Relaxed structures from a DFT study of the reaction 2 As (top layer) → As2(g) + a dimer vacancy (desorption of a group V dimer) at the two atoms of one dimer (bare As and bare As) on clean AlAs(001)-c(4×4)β

They can include metastable forms and reference structures, such as a clean host or a free molecule. Learned potentials proposed many of the starting structures, and made any amorphous part.

A slab (Al24As38H12), relaxed in r2SCAN+rVV10 with the first 28 atoms held:
74
Lattice="11.331 0 0 0 11.331 0 0 0 25" pbc="T T F"
H 0.594 0.594 6
H 6.259 0.594 6
H 2.239 2.239 6
H 7.904 2.239 6
H 5.072 5.072 6
H 10.737 5.072 6
H 0.594 6.259 6
H 6.259 6.259 6
H 2.239 7.904 6
H 7.904 7.904 6
H 5.072 10.737 6
H 10.737 10.737 6
As 1.416 1.416 6.994
As 7.082 1.416 6.994
As 4.249 4.249 6.994
As 9.915 4.249 6.994
As 1.416 7.082 6.994
As 7.082 7.082 6.994
As 4.249 9.915 6.994
As 9.915 9.915 6.994
Al 2.833 0 8.41
Al 8.498 0 8.41
Al 0 2.833 8.41
Al 5.665 2.833 8.41
Al 2.833 5.665 8.41
Al 8.498 5.665 8.41
Al 0 8.498 8.41
Al 5.665 8.498 8.41
As 9.911 1.427 9.83
As 4.226 1.476 9.829
As 1.476 4.226 9.829
As 7.109 4.214 9.824
As 4.214 7.109 9.824
As 9.921 7.126 9.825
As 1.427 9.911 9.83
As 7.126 9.921 9.825
Al 5.695 0.056 11.196
Al 5.616 5.616 11.194
Al 0.056 5.695 11.196
Al 0.038 0.038 11.273
Al 2.883 2.883 11.33
Al 8.558 2.865 11.261
Al 2.864 8.558 11.261
Al 8.635 8.635 11.257
As 7.114 7.114 12.405
As 10.039 4.237 12.6
As 4.236 10.04 12.6
As 7.114 1.448 12.676
As 1.45 1.45 12.696
As 1.449 7.114 12.676
As 4.272 4.272 12.819
As 10.001 10.001 12.82
Al 8.534 5.712 13.748
Al 5.712 8.535 13.748
Al 2.869 0.05 14.158
Al 8.624 0.231 14.19
Al 5.621 2.686 14.191
Al 0.05 2.87 14.157
Al 2.686 5.621 14.191
Al 0.231 8.623 14.19
As 7.186 4.406 15.283
As 9.834 7.069 15.282
As 4.406 7.185 15.283
As 7.07 9.833 15.282
As 4.213 1.383 15.722
As 10.026 1.544 15.716
As 1.384 4.213 15.721
As 1.544 10.025 15.717
As 6.211 6.211 16.711
As 8.031 8.031 16.719
As 8.941 3.479 16.79
As 10.777 5.311 16.781
As 3.48 8.942 16.789
As 5.312 10.777 16.782

A slab (Al24As36H12), relaxed in r2SCAN+rVV10 with the first 28 atoms held:
72
Lattice="11.331 0 0 0 11.331 0 0 0 25" pbc="T T F"
H 0.594 0.594 6
H 6.259 0.594 6
H 2.239 2.239 6
H 7.904 2.239 6
H 5.072 5.072 6
H 10.737 5.072 6
H 0.594 6.259 6
H 6.259 6.259 6
H 2.239 7.904 6
H 7.904 7.904 6
H 5.072 10.737 6
H 10.737 10.737 6
As 1.416 1.416 6.994
As 7.082 1.416 6.994
As 4.249 4.249 6.994
As 9.915 4.249 6.994
As 1.416 7.082 6.994
As 7.082 7.082 6.994
As 4.249 9.915 6.994
As 9.915 9.915 6.994
Al 2.833 0 8.41
Al 8.498 0 8.41
Al 0 2.833 8.41
Al 5.665 2.833 8.41
Al 2.833 5.665 8.41
Al 8.498 5.665 8.41
Al 0 8.498 8.41
Al 5.665 8.498 8.41
As 9.906 1.432 9.829
As 4.233 1.47 9.826
As 1.47 4.232 9.825
As 7.102 4.234 9.823
As 4.234 7.102 9.823
As 9.901 7.133 9.823
As 1.432 9.906 9.828
As 7.133 9.9 9.822
Al 5.697 0.029 11.185
Al 5.647 5.646 11.228
Al 0.03 5.697 11.186
Al 0.005 0.005 11.26
Al 2.914 2.914 11.313
Al 8.553 2.89 11.256
Al 2.889 8.553 11.256
Al 8.601 8.601 11.292
As 7.111 7.112 12.533
As 7.11 1.447 12.62
As 1.45 1.451 12.599
As 10.01 4.267 12.625
As 1.447 7.11 12.62
As 4.266 10.011 12.625
As 4.301 4.301 12.819
As 9.968 9.969 12.82
Al 8.524 5.723 13.926
Al 5.719 8.524 13.927
Al 2.848 0.075 14.087
Al 0.075 2.849 14.086
Al 8.579 0.218 14.166
Al 5.641 2.678 14.162
Al 2.679 5.644 14.164
Al 0.217 8.579 14.166
As 7.325 4.148 15.324
As 4.151 7.322 15.332
As 10.045 6.953 15.353
As 6.952 10.046 15.351
As 10.148 1.409 15.625
As 4.079 1.521 15.646
As 1.52 4.081 15.645
As 1.409 10.146 15.624
As 10.907 5.181 16.733
As 5.181 10.908 16.732
As 9.071 3.339 16.76
As 3.338 9.072 16.762

A slab (Al24As36H12), relaxed in r2SCAN+rVV10 with the first 28 atoms held:
72
Lattice="11.331 0 0 0 11.331 0 0 0 25" pbc="T T F"
H 0.594 0.594 6
H 6.259 0.594 6
H 2.239 2.239 6
H 7.904 2.239 6
H 5.072 5.072 6
H 10.737 5.072 6
H 0.594 6.259 6
H 6.259 6.259 6
H 2.239 7.904 6
H 7.904 7.904 6
H 5.072 10.737 6
H 10.737 10.737 6
As 1.416 1.416 6.994
As 7.082 1.416 6.994
As 4.249 4.249 6.994
As 9.915 4.249 6.994
As 1.416 7.082 6.994
As 7.082 7.082 6.994
As 4.249 9.915 6.994
As 9.915 9.915 6.994
Al 2.833 0 8.41
Al 8.498 0 8.41
Al 0 2.833 8.41
Al 5.665 2.833 8.41
Al 2.833 5.665 8.41
Al 8.498 5.665 8.41
Al 0 8.498 8.41
Al 5.665 8.498 8.41
As 9.908 1.429 9.807
As 4.231 1.469 9.811
As 1.458 4.238 9.829
As 7.104 4.24 9.83
As 4.251 7.093 9.821
As 9.892 7.134 9.819
As 1.442 9.902 9.828
As 7.128 9.897 9.829
Al 5.674 0.033 11.183
Al 8.577 2.879 11.245
Al 0.022 5.71 11.204
Al 11.31 11.324 11.233
Al 2.932 2.921 11.29
Al 5.667 5.665 11.261
Al 2.887 8.532 11.26
Al 8.583 8.575 11.314
As 1.44 1.451 12.545
As 7.121 1.44 12.588
As 9.946 4.314 12.635
As 1.449 7.106 12.617
As 7.114 7.113 12.612
As 4.323 9.952 12.633
As 4.292 4.306 12.793
As 9.976 9.952 12.792
Al 0.201 2.981 13.988
Al 2.674 11.242 13.968
Al 5.881 2.918 14.104
Al 8.477 5.671 14.081
Al 5.746 8.547 14.083
Al 8.377 11.319 14.119
Al 2.791 5.762 14.177
Al 0.125 8.47 14.169
As 4.386 1.191 15.161
As 9.889 1.655 15.227
As 4.356 7.146 15.506
As 9.889 7.074 15.486
As 1.56 4.165 15.609
As 1.367 10.051 15.611
As 6.986 4.464 15.662
As 7.267 9.741 15.654
As 5.208 10.807 16.525
As 9.044 3.404 16.551
As 10.926 5.221 16.679
As 3.328 9.003 16.706

A slab (Al24As36H12), relaxed in r2SCAN+rVV10 with the first 28 atoms held:
72
Lattice="11.331 0 0 0 11.331 0 0 0 25" pbc="T T F"
H 0.594 0.594 6
H 6.259 0.594 6
H 2.239 2.239 6
H 7.904 2.239 6
H 5.072 5.072 6
H 10.737 5.072 6
H 0.594 6.259 6
H 6.259 6.259 6
H 2.239 7.904 6
H 7.904 7.904 6
H 5.072 10.737 6
H 10.737 10.737 6
As 1.416 1.416 6.994
As 7.082 1.416 6.994
As 4.249 4.249 6.994
As 9.915 4.249 6.994
As 1.416 7.082 6.994
As 7.082 7.082 6.994
As 4.249 9.915 6.994
As 9.915 9.915 6.994
Al 2.833 0 8.41
Al 8.498 0 8.41
Al 0 2.833 8.41
Al 5.665 2.833 8.41
Al 2.833 5.665 8.41
Al 8.498 5.665 8.41
Al 0 8.498 8.41
Al 5.665 8.498 8.41
As 9.906 1.432 9.815
As 4.231 1.471 9.814
As 1.462 4.24 9.835
As 7.106 4.233 9.836
As 4.241 7.097 9.815
As 9.896 7.137 9.814
As 1.441 9.898 9.836
As 7.128 9.905 9.836
Al 5.678 0.044 11.191
Al 11.318 0.001 11.239
Al 0.012 5.71 11.191
Al 5.652 5.667 11.24
Al 2.933 2.918 11.298
Al 8.572 2.876 11.256
Al 2.906 8.541 11.256
Al 8.597 8.583 11.299
As 1.448 1.45 12.56
As 7.115 1.446 12.62
As 9.97 4.306 12.64
As 1.449 7.112 12.619
As 7.114 7.115 12.563
As 4.305 9.971 12.64
As 4.303 4.303 12.814
As 9.968 9.968 12.814
Al 0.182 2.954 14.005
Al 8.399 5.625 14.005
Al 5.847 8.62 14.006
Al 2.733 11.292 14.003
Al 5.88 2.91 14.161
Al 2.695 5.658 14.161
Al 0.214 8.576 14.16
Al 8.361 11.323 14.162
As 4.37 1.255 15.276
As 9.855 1.673 15.267
As 10.038 6.918 15.276
As 4.184 7.344 15.266
As 1.548 4.091 15.669
As 7.043 4.471 15.662
As 7.21 9.759 15.671
As 1.373 10.141 15.66
As 9.018 3.393 16.718
As 10.903 5.189 16.705
As 3.346 9.062 16.718
As 5.234 10.858 16.707

A slab (Al24As36H12), relaxed in r2SCAN+rVV10 with the first 28 atoms held:
72
Lattice="11.331 0 0 0 11.331 0 0 0 25" pbc="T T F"
H 0.594 0.594 6
H 6.259 0.594 6
H 2.239 2.239 6
H 7.904 2.239 6
H 5.072 5.072 6
H 10.737 5.072 6
H 0.594 6.259 6
H 6.259 6.259 6
H 2.239 7.904 6
H 7.904 7.904 6
H 5.072 10.737 6
H 10.737 10.737 6
As 1.416 1.416 6.994
As 7.082 1.416 6.994
As 4.249 4.249 6.994
As 9.915 4.249 6.994
As 1.416 7.082 6.994
As 7.082 7.082 6.994
As 4.249 9.915 6.994
As 9.915 9.915 6.994
Al 2.833 0 8.41
Al 8.498 0 8.41
Al 0 2.833 8.41
Al 5.665 2.833 8.41
Al 2.833 5.665 8.41
Al 8.498 5.665 8.41
Al 0 8.498 8.41
Al 5.665 8.498 8.41
As 9.896 1.444 9.831
As 4.233 1.466 9.819
As 1.466 4.232 9.819
As 7.109 4.231 9.831
As 4.231 7.109 9.831
As 9.898 7.132 9.819
As 1.444 9.896 9.831
As 7.132 9.898 9.819
Al 5.704 0.038 11.175
Al 5.646 5.646 11.23
Al 0.038 5.704 11.175
Al 11.312 11.312 11.23
Al 2.909 2.909 11.295
Al 8.57 2.904 11.281
Al 2.904 8.57 11.281
Al 8.574 8.574 11.295
As 1.427 1.427 12.572
As 7.113 1.448 12.613
As 9.999 4.334 12.635
As 1.448 7.113 12.613
As 7.093 7.093 12.572
As 4.334 9.999 12.635
As 4.291 4.291 12.804
As 9.956 9.956 12.804
Al 2.926 0.149 14.018
Al 0.149 2.926 14.018
Al 8.593 5.816 14.019
Al 5.816 8.593 14.019
Al 8.373 0.025 14.144
Al 5.69 2.707 14.145
Al 2.707 5.69 14.145
Al 0.025 8.373 14.144
As 10.061 1.371 15.482
As 7.034 4.397 15.483
As 4.397 7.034 15.483
As 1.371 10.061 15.482
As 4.129 1.514 15.645
As 1.514 4.129 15.645
As 9.794 7.181 15.646
As 7.181 9.794 15.646
As 9.124 3.461 15.857
As 3.461 9.124 15.857
As 10.824 5.159 16.601
As 5.159 10.824 16.601

A slab (Al24As36H12), relaxed in r2SCAN+rVV10 with the first 28 atoms held:
72
Lattice="11.331 0 0 0 11.331 0 0 0 25" pbc="T T F"
H 0.594 0.594 6
H 6.259 0.594 6
H 2.239 2.239 6
H 7.904 2.239 6
H 5.072 5.072 6
H 10.737 5.072 6
H 0.594 6.259 6
H 6.259 6.259 6
H 2.239 7.904 6
H 7.904 7.904 6
H 5.072 10.737 6
H 10.737 10.737 6
As 1.416 1.416 6.994
As 7.082 1.416 6.994
As 4.249 4.249 6.994
As 9.915 4.249 6.994
As 1.416 7.082 6.994
As 7.082 7.082 6.994
As 4.249 9.915 6.994
As 9.915 9.915 6.994
Al 2.833 0 8.41
Al 8.498 0 8.41
Al 0 2.833 8.41
Al 5.665 2.833 8.41
Al 2.833 5.665 8.41
Al 8.498 5.665 8.41
Al 0 8.498 8.41
Al 5.665 8.498 8.41
As 9.894 1.445 9.831
As 4.242 1.458 9.833
As 1.466 4.234 9.819
As 7.111 4.229 9.831
As 4.237 7.103 9.82
As 9.899 7.132 9.819
As 1.437 9.902 9.821
As 7.124 9.907 9.833
Al 5.685 0.019 11.22
Al 0.04 5.706 11.183
Al 5.661 5.656 11.228
Al 2.877 8.542 11.249
Al 11.321 11.325 11.228
Al 2.931 2.929 11.289
Al 8.566 2.9 11.281
Al 8.592 8.595 11.288
As 7.115 1.449 12.648
As 1.446 1.453 12.551
As 9.993 4.327 12.641
As 1.446 7.112 12.604
As 7.117 7.113 12.554
As 4.277 9.946 12.647
As 4.287 4.324 12.806
As 9.989 9.951 12.805
Al 0.17 2.928 14.012
Al 8.598 5.837 14.013
Al 5.656 8.407 14.014
Al 2.742 11.33 14.012
Al 8.491 0.085 14.133
Al 5.751 2.825 14.133
Al 2.776 5.801 14.181
Al 0.135 8.441 14.179
As 10.127 1.389 15.542
As 7.053 4.463 15.544
As 4.112 1.534 15.55
As 1.539 4.173 15.597
As 4.391 7.056 15.596
As 9.846 7.199 15.601
As 7.2 9.778 15.553
As 1.382 10.066 15.59
As 9.161 3.498 15.793
As 5.088 10.752 15.764
As 10.849 5.177 16.57
As 3.408 9.084 16.564
